Relaxed structures from a DFT study of one Na atom on free-standing monolayer 1H-WSe2 with O in place of one Se of the upper face

They can include metastable forms and reference structures, such as a clean host or a free molecule. Learned potentials proposed many of the starting structures, and made any amorphous part.

A slab (NaOSe53W27, net moment 1 μB), relaxed in r2SCAN+rVV10:
82
Lattice="14.8463 8.5715 0 -14.8463 8.5715 0 0 0 17" pbc="T T F"
Se -0.001 0.005 6.032
Se -1.667 2.86 6.233
Se 1.663 2.858 6.227
Se -11.544 8.588 6.227
Se 11.537 8.587 6.236
Se -1.647 14.273 6.239
Se 1.641 14.274 6.236
Se -4.96 2.864 6.28
Se 4.954 2.864 6.277
Se -9.893 5.711 6.267
Se -6.602 5.718 6.292
Se -3.306 5.712 6.284
Se -0.003 5.726 6.265
Se 3.3 5.714 6.283
Se 6.596 5.719 6.291
Se 9.887 5.713 6.266
Se -8.251 8.577 6.285
Se -4.952 8.571 6.296
Se -1.656 8.571 6.29
Se 1.65 8.571 6.291
Se 4.946 8.574 6.298
Se 8.246 8.579 6.289
Se -6.6 11.428 6.29
Se -3.298 11.426 6.285
Se -0.001 11.418 6.275
Se 3.291 11.429 6.286
Se 6.594 11.428 6.292
W -1.562 0.904 7.82
W 1.565 0.906 7.82
W -0.001 15.348 7.817
W -3.296 3.795 7.934
W 0.002 3.791 7.895
W 3.286 3.794 7.931
W -11.564 6.687 7.896
W -8.263 6.672 7.945
W -1.653 6.657 7.944
W 1.646 6.656 7.943
W 8.256 6.67 7.947
W 11.557 6.68 7.897
W -9.923 9.527 7.932
W 9.913 9.533 7.939
W -4.945 12.39 7.945
W -1.636 12.384 7.934
W 1.631 12.391 7.935
W 4.937 12.388 7.947
W -6.603 3.811 7.954
W 6.596 3.811 7.951
W -4.949 6.662 7.957
W 4.943 6.664 7.956
W -6.605 9.526 7.956
W -3.299 9.527 7.956
W -0.003 9.524 7.951
W 3.294 9.531 7.957
W 6.598 9.528 7.959
O 0.005 0.01 8.869
Se -1.607 2.777 9.546
Se 1.607 2.773 9.547
Se -1.607 14.356 9.544
Se 1.598 14.368 9.546
Se -4.939 2.857 9.607
Se 4.932 2.852 9.6
Se -9.933 5.736 9.591
Se -6.612 5.72 9.614
Se -3.292 5.692 9.609
Se -0.002 5.679 9.589
Se 3.286 5.691 9.607
Se 6.603 5.717 9.614
Se 9.925 5.733 9.593
Se -11.646 8.583 9.551
Se -8.277 8.577 9.607
Se -4.952 8.572 9.618
Se -1.651 8.562 9.613
Se 1.644 8.561 9.612
Se 4.945 8.573 9.619
Se 8.267 8.576 9.61
Se 11.638 8.578 9.553
Se -6.597 11.435 9.613
Se -3.289 11.445 9.608
Se 0 11.438 9.607
Se 3.28 11.45 9.61
Se 6.588 11.437 9.616
Na -0.416 16.723 10.968

A slab (NaOSe53W27, net moment 1 μB), relaxed in r2SCAN+rVV10:
82
Lattice="14.8463 8.5715 0 -14.8463 8.5715 0 0 0 17" pbc="T T F"
Se -0.003 0.012 6.032
Se -1.667 2.872 6.236
Se 1.663 2.874 6.238
Se -11.541 8.599 6.236
Se 11.537 8.599 6.233
Se -1.643 14.288 6.227
Se 1.638 14.289 6.227
Se -4.96 2.877 6.279
Se 4.958 2.877 6.276
Se -9.892 5.726 6.266
Se -6.6 5.733 6.291
Se -3.307 5.727 6.288
Se -0.002 5.738 6.265
Se 3.303 5.728 6.286
Se 6.597 5.733 6.29
Se 9.887 5.725 6.265
Se -8.252 8.592 6.285
Se -4.952 8.587 6.297
Se -1.654 8.586 6.29
Se 1.651 8.587 6.289
Se 4.948 8.588 6.296
Se 8.248 8.593 6.284
Se -6.597 11.443 6.291
Se -3.298 11.442 6.282
Se -0.002 11.435 6.276
Se 3.294 11.442 6.284
Se 6.594 11.444 6.291
W -1.562 0.914 7.819
W 1.556 0.912 7.818
W -0.002 15.349 7.82
W -3.3 3.807 7.937
W -0.005 3.808 7.897
W 3.303 3.809 7.935
W -11.572 6.686 7.896
W -8.259 6.687 7.946
W -1.648 6.672 7.945
W 1.645 6.673 7.945
W 8.255 6.689 7.944
W 11.565 6.687 7.895
W -9.915 9.547 7.935
W -0.002 9.538 7.949
W 9.913 9.543 7.934
W -4.94 12.403 7.943
W -1.641 12.414 7.93
W 1.636 12.415 7.931
W 4.937 12.405 7.944
W -6.601 3.827 7.953
W 6.597 3.826 7.952
W -4.952 6.679 7.957
W 4.947 6.679 7.956
W -6.606 9.539 7.957
W -3.299 9.544 7.955
W 3.295 9.543 7.955
W 6.603 9.54 7.956
O -0.004 0.005 8.869
Se 1.61 2.797 9.546
Se -11.643 8.589 9.546
Se 11.639 8.589 9.546
Se -1.597 14.378 9.547
Se 1.592 14.379 9.55
Se -1.611 2.792 9.551
Se -4.943 2.864 9.606
Se 4.941 2.866 9.607
Se -9.933 5.748 9.59
Se -6.61 5.733 9.615
Se -3.294 5.71 9.608
Se -0.002 5.695 9.592
Se 3.291 5.711 9.608
Se 6.607 5.734 9.613
Se 9.928 5.748 9.589
Se -8.275 8.591 9.609
Se -4.951 8.588 9.618
Se -1.649 8.581 9.612
Se 1.645 8.581 9.612
Se 4.947 8.588 9.618
Se 8.271 8.591 9.609
Se -6.591 11.452 9.612
Se -3.285 11.465 9.606
Se -0.003 11.459 9.599
Se 3.281 11.465 9.606
Se 6.588 11.452 9.613
Na 0.06 0.607 10.968

A slab (NaOSe53W27, net moment 1 μB), relaxed in r2SCAN+rVV10:
82
Lattice="14.8463 8.5715 0 -14.8463 8.5715 0 0 0 17" pbc="T T F"
Na 0 15.049 5.728
Se -0.001 0.036 7.662
Se -4.961 2.863 7.927
Se -1.67 2.859 7.88
Se 1.668 2.859 7.881
Se 4.959 2.863 7.928
Se -9.886 5.709 7.917
Se -6.598 5.714 7.943
Se -3.305 5.71 7.934
Se -0.001 5.718 7.915
Se 3.303 5.71 7.934
Se 6.597 5.714 7.943
Se 9.884 5.709 7.918
Se -11.537 8.592 7.875
Se -8.245 8.572 7.937
Se -4.952 8.565 7.949
Se -1.657 8.56 7.941
Se 1.655 8.56 7.941
Se 4.95 8.565 7.948
Se 8.243 8.572 7.937
Se 11.534 8.592 7.874
Se -6.599 11.423 7.943
Se -3.305 11.414 7.931
Se -0.001 11.4 7.914
Se 3.304 11.414 7.931
Se 6.597 11.423 7.943
Se -1.661 14.26 7.903
Se 1.66 14.26 7.903
W -0.001 3.784 9.544
W -11.553 6.695 9.545
W 11.551 6.695 9.545
W -13.278 9.473 9.471
W 13.276 9.474 9.471
W -0.001 15.367 9.469
W -3.292 3.792 9.581
W 3.291 3.792 9.581
W -1.65 6.647 9.595
W 1.649 6.647 9.595
W -8.258 6.666 9.597
W -4.947 6.657 9.609
W 4.945 6.657 9.609
W 8.257 6.666 9.597
W -9.92 9.525 9.58
W -6.602 9.521 9.608
W -3.3 9.523 9.606
W -0.001 9.518 9.596
W 3.299 9.523 9.606
W 6.601 9.521 9.608
W 9.918 9.525 9.58
W -8.248 12.379 9.603
W -4.941 12.384 9.595
W -1.634 12.361 9.578
W 1.633 12.36 9.578
W 4.939 12.384 9.595
W 8.246 12.379 9.603
O -0.001 0.012 10.477
Se -1.611 2.764 11.196
Se 1.609 2.765 11.196
Se -0.001 5.668 11.242
Se 9.934 5.734 11.242
Se -11.647 8.585 11.202
Se 11.645 8.585 11.202
Se 4.91 14.306 11.242
Se -1.591 14.358 11.176
Se 1.59 14.358 11.176
Se 4.932 2.846 11.253
Se -6.608 5.713 11.267
Se -3.289 5.684 11.261
Se 3.287 5.684 11.261
Se 6.607 5.713 11.267
Se -8.277 8.573 11.259
Se -4.949 8.567 11.272
Se -1.647 8.556 11.261
Se 1.645 8.556 11.261
Se 4.948 8.567 11.272
Se 8.275 8.573 11.259
Se -6.593 11.432 11.266
Se -3.284 11.443 11.259
Se -0.001 11.432 11.257
Se 3.282 11.443 11.259
Se 6.591 11.432 11.265
Se 9.912 11.418 11.253

A slab (NaOSe53W27, net moment 1 μB), relaxed in r2SCAN+rVV10:
82
Lattice="14.8463 8.5715 0 -14.8463 8.5715 0 0 0 17" pbc="T T F"
Na -1.859 16.059 5.72
Se 0.015 0.012 7.671
Se -4.967 2.87 7.938
Se -1.665 2.858 7.889
Se 1.669 2.863 7.891
Se 4.958 2.863 7.934
Se -9.896 5.713 7.928
Se -3.306 5.711 7.946
Se -0.001 5.721 7.927
Se 3.3 5.715 7.943
Se 9.881 5.705 7.924
Se -11.535 8.587 7.89
Se -8.249 8.573 7.945
Se 8.231 8.575 7.941
Se 11.529 8.601 7.909
Se -3.305 11.412 7.938
Se 0.001 11.404 7.933
Se 3.293 11.425 7.946
Se -1.636 14.254 7.914
Se 1.641 14.273 7.894
Se -6.604 5.717 7.953
Se 6.593 5.717 7.952
Se -4.954 8.565 7.959
Se -1.655 8.561 7.953
Se 1.651 8.566 7.952
Se 4.941 8.572 7.959
Se -6.601 11.422 7.952
Se 6.589 11.43 7.953
W -1.545 0.906 9.482
W 1.564 0.903 9.479
W 0.01 15.36 9.484
W -3.29 3.788 9.59
W -0.004 3.785 9.555
W 3.296 3.795 9.589
W 6.595 3.808 9.61
W -1.65 6.649 9.606
W -11.572 6.682 9.556
W -8.263 6.67 9.607
W -4.951 6.658 9.618
W 1.648 6.654 9.606
W 4.941 6.661 9.617
W 8.255 6.673 9.603
W 11.552 6.675 9.557
W -9.916 9.53 9.59
W -6.607 9.522 9.617
W -3.301 9.524 9.616
W -0.001 9.518 9.611
W 3.29 9.527 9.618
W 6.596 9.525 9.617
W 9.895 9.531 9.59
W -4.94 12.38 9.602
W -1.643 12.365 9.588
W 1.629 12.391 9.59
W 4.935 12.392 9.607
W 8.24 12.384 9.613
O 0.007 0.008 10.495
Se -1.608 2.763 11.209
Se 1.612 2.767 11.203
Se 9.928 5.731 11.249
Se -11.647 8.586 11.207
Se 11.642 8.586 11.196
Se -1.593 14.356 11.19
Se 1.586 14.367 11.206
Se 4.932 2.849 11.264
Se -9.942 5.739 11.253
Se -6.613 5.715 11.277
Se -3.291 5.684 11.269
Se -0.001 5.668 11.252
Se 3.287 5.687 11.271
Se 6.606 5.716 11.272
Se -8.279 8.575 11.27
Se -4.953 8.568 11.28
Se -1.65 8.556 11.274
Se 1.644 8.56 11.276
Se 4.943 8.571 11.28
Se 8.267 8.575 11.27
Se -6.595 11.433 11.272
Se -3.287 11.443 11.271
Se -0.005 11.439 11.264
Se 6.586 11.436 11.275
Se 9.907 11.42 11.262
Se 3.276 11.451 11.269

A slab (NaOSe53W27, net moment 1 μB), relaxed in r2SCAN+rVV10:
82
Lattice="14.8463 8.5715 0 -14.8463 8.5715 0 0 0 17" pbc="T T F"
Na 0.009 2.145 5.72
Se -0.003 17.117 7.672
Se -1.686 2.85 7.909
Se 1.683 2.854 7.915
Se -3.312 5.72 7.941
Se 0 5.726 7.924
Se 3.31 5.721 7.938
Se -11.541 8.579 7.894
Se -8.249 8.572 7.947
Se 8.246 8.573 7.946
Se 11.538 8.578 7.889
Se -9.876 11.433 7.934
Se -3.299 11.421 7.943
Se -0.002 11.412 7.933
Se 3.297 11.422 7.945
Se 9.876 11.432 7.938
Se -4.955 14.277 7.927
Se -1.645 14.26 7.891
Se 1.641 14.261 7.891
Se 4.95 14.279 7.928
Se -6.605 5.716 7.953
Se 6.604 5.717 7.953
Se -4.953 8.572 7.959
Se -1.655 8.568 7.952
Se 1.654 8.57 7.951
Se 4.951 8.573 7.959
Se -6.594 11.424 7.952
Se 6.592 11.426 7.953
W -13.297 9.447 9.484
W 13.289 9.449 9.482
W -0.001 15.331 9.48
W -3.308 3.802 9.59
W -0.006 3.794 9.556
W 3.316 3.806 9.588
W -8.265 6.667 9.607
W -4.951 6.662 9.617
W -1.653 6.651 9.602
W 1.655 6.653 9.602
W 4.947 6.662 9.616
W 8.263 6.67 9.606
W -9.918 9.53 9.591
W -6.606 9.523 9.618
W -3.299 9.527 9.617
W -0.002 9.521 9.61
W 3.296 9.526 9.617
W 6.604 9.524 9.618
W 9.92 9.521 9.59
W -8.244 12.379 9.611
W -4.939 12.383 9.606
W -1.639 12.384 9.589
W 1.634 12.387 9.59
W 4.938 12.386 9.607
W 8.241 12.38 9.613
W -3.28 15.247 9.555
W 3.272 15.246 9.556
O -0.004 17.126 10.496
Se -1.616 2.761 11.196
Se 1.616 2.766 11.19
Se 0 5.673 11.248
Se -11.65 8.579 11.207
Se 11.648 8.576 11.209
Se -1.591 14.356 11.203
Se 1.586 14.358 11.207
Se 4.937 2.85 11.265
Se -6.612 5.715 11.276
Se -3.293 5.69 11.27
Se 3.293 5.691 11.271
Se 6.611 5.716 11.274
Se -8.279 8.574 11.269
Se -4.952 8.57 11.28
Se -1.648 8.557 11.272
Se 1.647 8.559 11.272
Se 4.949 8.571 11.28
Se 8.278 8.574 11.269
Se -6.591 11.433 11.276
Se -3.282 11.447 11.27
Se -0.003 11.44 11.263
Se 3.28 11.447 11.27
Se 6.589 11.434 11.277
Se 9.908 11.419 11.262
Se -4.91 14.303 11.252
Se 4.905 14.305 11.253

A slab (NaOSe53W27, net moment 1 μB), relaxed in r2SCAN+rVV10:
82
Lattice="14.8463 8.5715 0 -14.8463 8.5715 0 0 0 17" pbc="T T F"
Se 0.002 0.006 6.03
Se -1.663 2.857 6.227
Se 1.666 2.858 6.228
Se -11.54 8.588 6.229
Se 11.543 8.588 6.229
Se -1.644 14.272 6.238
Se 1.646 14.272 6.238
Se -4.956 2.862 6.278
Se 4.958 2.863 6.277
Se -9.89 5.712 6.265
Se -6.598 5.717 6.289
Se -3.302 5.713 6.28
Se 0.002 5.726 6.261
Se 3.305 5.713 6.28
Se 6.601 5.718 6.29
Se 9.892 5.712 6.265
Se -8.248 8.577 6.286
Se -4.948 8.572 6.294
Se -1.652 8.57 6.288
Se 1.655 8.57 6.288
Se 4.951 8.572 6.295
Se 8.251 8.578 6.286
Se -6.596 11.427 6.289
Se -3.294 11.426 6.283
Se 0.001 11.416 6.271
Se 3.296 11.427 6.284
Se 6.598 11.427 6.289
W -1.562 0.905 7.819
W 1.565 0.905 7.819
W 0.001 15.35 7.814
W -3.288 3.794 7.929
W 0.001 3.792 7.892
W 3.292 3.795 7.929
W -11.558 6.687 7.896
W -8.258 6.67 7.944
W -1.649 6.655 7.941
W 1.652 6.655 7.941
W 8.261 6.67 7.944
W 11.559 6.687 7.895
W -9.919 9.528 7.934
W 0.001 9.524 7.949
W 9.922 9.527 7.935
W -4.94 12.387 7.944
W -1.631 12.382 7.932
W 1.633 12.382 7.933
W 4.943 12.388 7.944
W -6.598 3.811 7.95
W 6.601 3.811 7.95
W -4.945 6.662 7.954
W 4.947 6.662 7.954
W -6.601 9.526 7.955
W -3.296 9.528 7.954
W 3.299 9.528 7.954
W 6.603 9.526 7.955
O 0.001 0.011 8.868
Se -1.605 2.775 9.544
Se 1.609 2.776 9.544
Se -1.605 14.358 9.541
Se 1.606 14.359 9.541
Se -4.933 2.854 9.601
Se 4.935 2.854 9.601
Se -9.928 5.735 9.59
Se -6.605 5.717 9.612
Se -3.287 5.691 9.605
Se 0.001 5.679 9.586
Se 3.29 5.691 9.606
Se 6.608 5.717 9.612
Se 9.93 5.734 9.59
Se -11.644 8.582 9.553
Se -8.271 8.576 9.606
Se -4.947 8.571 9.616
Se -1.647 8.56 9.609
Se 1.649 8.56 9.61
Se 4.95 8.571 9.617
Se 8.274 8.576 9.607
Se 11.647 8.581 9.553
Se -6.592 11.435 9.613
Se -3.284 11.445 9.607
Se 0.001 11.435 9.607
Se 3.287 11.446 9.607
Se 6.595 11.435 9.613
Na -0.008 16.537 10.97
